Relaxed surfaces of MnMg5O6 (C2/m)

Miller indices refer to the conventional cell with roughly a = 5.2 Å, b = 9.0 Å, c = 5.2 Å, beta = 109.5°. A slab's termination, or an adsorbate's site, needn't be the most stable one. Unless it was free, the lattice is the bulk crystal's, which may come from another functional.

A (131) slab (50 Mg, 10 Mn and 60 O atoms), relaxed in r2SCAN+U:
120
Lattice="9.0219 0 0 3.0173 12.025 0 0 0 22.9187" pbc="T T F"
Mn 2.257 0.755 7.147
O 6.767 2.251 7.141
Mn 8.276 6.767 7.147
O 3.765 8.263 7.141
Mg 5.272 0.749 7.248
O 0.717 2.278 7.207
O 3.798 2.288 7.212
Mg 2.267 3.768 7.248
Mg 8.271 3.757 7.246
O 6.741 5.221 7.215
O 9.807 5.239 7.192
O 3.763 5.275 7.216
Mg 2.27 6.762 7.248
O 6.737 8.291 7.207
O 9.818 8.301 7.212
Mg 5.269 9.769 7.246
Mg 8.287 9.781 7.248
O 3.739 11.234 7.215
O 6.805 11.251 7.192
O 9.782 11.288 7.216
Mg 8.261 0.747 7.252
Mg 5.259 3.764 7.255
Mg 5.258 6.759 7.252
Mg 11.279 9.776 7.255
O 5.226 0.707 9.343
O 8.307 0.725 9.333
Mg 0.761 2.251 9.326
Mg 3.753 2.25 9.333
Mn 6.767 2.261 9.33
O 2.257 3.752 9.293
O 5.22 3.789 9.349
O 8.317 3.8 9.342
Mg 3.761 5.264 9.334
Mg 6.779 5.269 9.33
Mg 9.77 5.269 9.33
O 2.223 6.719 9.343
O 5.305 6.737 9.333
Mn 3.765 8.273 9.33
Mg 6.78 8.263 9.326
Mg 9.773 8.263 9.333
O 5.315 9.812 9.342
O 8.277 9.765 9.293
O 11.24 9.802 9.349
Mg 3.777 11.282 9.33
Mg 6.768 11.282 9.33
Mg 9.781 11.277 9.334
O 2.257 0.766 9.362
O 8.276 6.779 9.362
O 6.771 5.253 11.409
O 3.769 11.265 11.409
Mg 2.254 0.756 11.456
Mg 5.264 0.754 11.462
Mg 8.27 0.755 11.459
O 0.713 2.212 11.457
O 3.802 2.227 11.45
O 6.766 2.27 11.509
Mn 2.258 3.761 11.459
Mg 5.265 3.762 11.457
Mg 8.272 3.761 11.462
O 3.802 5.311 11.462
O 9.736 5.296 11.469
Mg 2.262 6.767 11.462
Mg 5.267 6.768 11.459
Mg 8.273 6.768 11.456
O 6.733 8.224 11.457
O 9.821 8.24 11.45
O 3.764 8.283 11.509
Mg 5.27 9.773 11.462
Mn 8.277 9.774 11.459
Mg 11.285 9.774 11.457
O 6.733 11.308 11.469
O 9.822 11.323 11.462
O 5.261 0.744 13.557
O 2.292 0.803 13.576
O 8.232 0.785 13.586
Mg 0.754 2.258 13.585
Mg 3.767 2.253 13.589
Mg 6.758 2.253 13.589
O 5.22 3.723 13.577
O 8.317 3.733 13.569
O 2.258 3.771 13.626
Mg 3.755 5.272 13.593
Mn 6.77 5.262 13.588
Mg 9.784 5.273 13.586
O 2.259 6.756 13.557
O 5.23 6.798 13.586
O 8.312 6.816 13.576
Mg 3.756 8.266 13.589
Mg 6.774 8.271 13.585
Mg 9.787 8.266 13.589
O 5.314 9.746 13.569
O 11.24 9.736 13.577
O 8.278 9.783 13.626
Mn 3.768 11.274 13.588
Mg 6.781 11.285 13.586
Mg 9.774 11.284 13.593
Mg 2.246 0.761 15.671
Mg 8.279 0.763 15.667
O 0.752 2.248 15.703
O 3.73 2.284 15.727
O 6.796 2.301 15.703
Mg 2.248 3.754 15.67
Mg 5.266 3.766 15.672
Mg 8.278 3.759 15.664
O 3.798 5.245 15.712
O 9.739 5.235 15.707
Mg 5.277 6.776 15.667
Mg 8.265 6.773 15.671
O 3.794 8.314 15.703
O 6.772 8.26 15.703
O 9.749 8.296 15.727
Mg 5.276 9.771 15.664
Mg 8.268 9.767 15.67
Mg 11.286 9.778 15.672
O 6.737 11.247 15.707
O 9.818 11.257 15.712
Mn 5.261 0.755 15.772
O 6.77 5.272 15.777
Mn 2.259 6.768 15.772
O 3.768 11.285 15.777

A (10-1) slab (50 Mg, 10 Mn and 60 O atoms), relaxed in r2SCAN+U:
120
Lattice="9.0192 0 0 0 12.0186 0 0 0 22.9498" pbc="T T F"
O 0 1.501 7.148
O 0 7.51 7.148
O 2.972 1.475 7.225
O 6.047 1.475 7.225
Mn 4.51 3.003 7.154
O 0 4.505 7.248
O 2.976 4.53 7.205
O 6.043 4.53 7.205
O 2.972 7.484 7.225
O 6.047 7.484 7.225
Mn 4.51 9.012 7.154
O 0 10.514 7.248
O 2.976 10.539 7.205
O 6.043 10.539 7.205
Mg 1.498 3.007 7.265
Mg 7.521 3.007 7.265
Mg 1.496 6.003 7.267
Mg 4.51 6.006 7.253
Mg 7.523 6.003 7.267
Mg 1.498 9.016 7.265
Mg 7.521 9.016 7.265
Mg 1.496 12.012 7.267
Mg 4.51 12.015 7.253
Mg 7.523 12.012 7.267
Mn 0 1.498 9.345
Mg 3.012 1.505 9.344
Mg 6.008 1.505 9.344
O 1.541 3.032 9.347
O 7.478 3.032 9.347
Mg 0 4.504 9.347
Mg 3.016 4.498 9.344
Mg 6.003 4.498 9.344
O 4.51 6.004 9.297
Mn 0 7.508 9.345
Mg 3.012 7.515 9.344
Mg 6.008 7.515 9.344
O 1.541 9.041 9.347
O 7.478 9.041 9.347
Mg 0 10.513 9.347
Mg 3.016 10.508 9.344
Mg 6.003 10.508 9.344
O 4.51 12.013 9.297
O 4.51 3.004 9.388
O 1.545 5.975 9.364
O 7.474 5.975 9.364
O 4.51 9.013 9.388
O 1.545 11.985 9.364
O 7.474 11.985 9.364
O 0 4.501 11.416
O 0 10.51 11.416
O 0 1.5 11.534
O 2.97 1.53 11.464
O 6.05 1.53 11.464
Mg 1.502 3 11.475
Mg 4.51 3 11.475
Mg 7.517 3 11.475
O 2.97 4.471 11.486
O 6.05 4.471 11.486
Mg 1.509 6.005 11.475
Mn 4.51 6.005 11.475
Mg 7.51 6.005 11.475
O 0 7.509 11.534
O 2.97 7.54 11.464
O 6.05 7.54 11.464
Mg 1.502 9.01 11.475
Mg 4.51 9.01 11.475
Mg 7.517 9.01 11.475
O 2.97 10.48 11.486
O 6.05 10.48 11.486
Mg 1.509 12.014 11.475
Mn 4.51 12.014 11.475
Mg 7.51 12.014 11.475
O 1.545 0.026 13.586
O 7.474 0.026 13.586
Mg 0 1.497 13.603
Mg 3.016 1.503 13.606
Mg 6.003 1.503 13.606
O 1.541 2.969 13.603
O 4.51 2.997 13.562
O 7.478 2.969 13.603
Mn 0 4.503 13.605
Mg 3.012 4.496 13.606
Mg 6.008 4.496 13.606
O 1.545 6.035 13.586
O 7.474 6.035 13.586
Mg 0 7.507 13.603
Mg 3.016 7.512 13.606
Mg 6.003 7.512 13.606
O 1.541 8.978 13.603
O 4.51 9.006 13.562
O 7.478 8.978 13.603
Mn 0 10.512 13.605
Mg 3.012 10.505 13.606
Mg 6.008 10.505 13.606
O 4.51 6.006 13.653
O 4.51 12.015 13.653
O 0 1.496 15.702
O 2.976 1.471 15.745
O 6.043 1.471 15.745
Mg 1.498 2.994 15.685
Mg 7.521 2.994 15.685
O 2.972 4.526 15.725
O 6.047 4.526 15.725
Mg 1.496 6.007 15.683
Mg 4.51 6.004 15.696
Mg 7.523 6.007 15.683
O 0 7.505 15.702
O 2.976 7.48 15.745
O 6.043 7.48 15.745
Mg 1.498 9.004 15.685
Mg 7.521 9.004 15.685
O 2.972 10.535 15.725
O 6.047 10.535 15.725
Mg 1.496 12.016 15.683
Mg 4.51 12.014 15.696
Mg 7.523 12.016 15.683
Mn 4.51 2.998 15.796
O 0 4.5 15.802
Mn 4.51 9.007 15.796
O 0 10.509 15.802
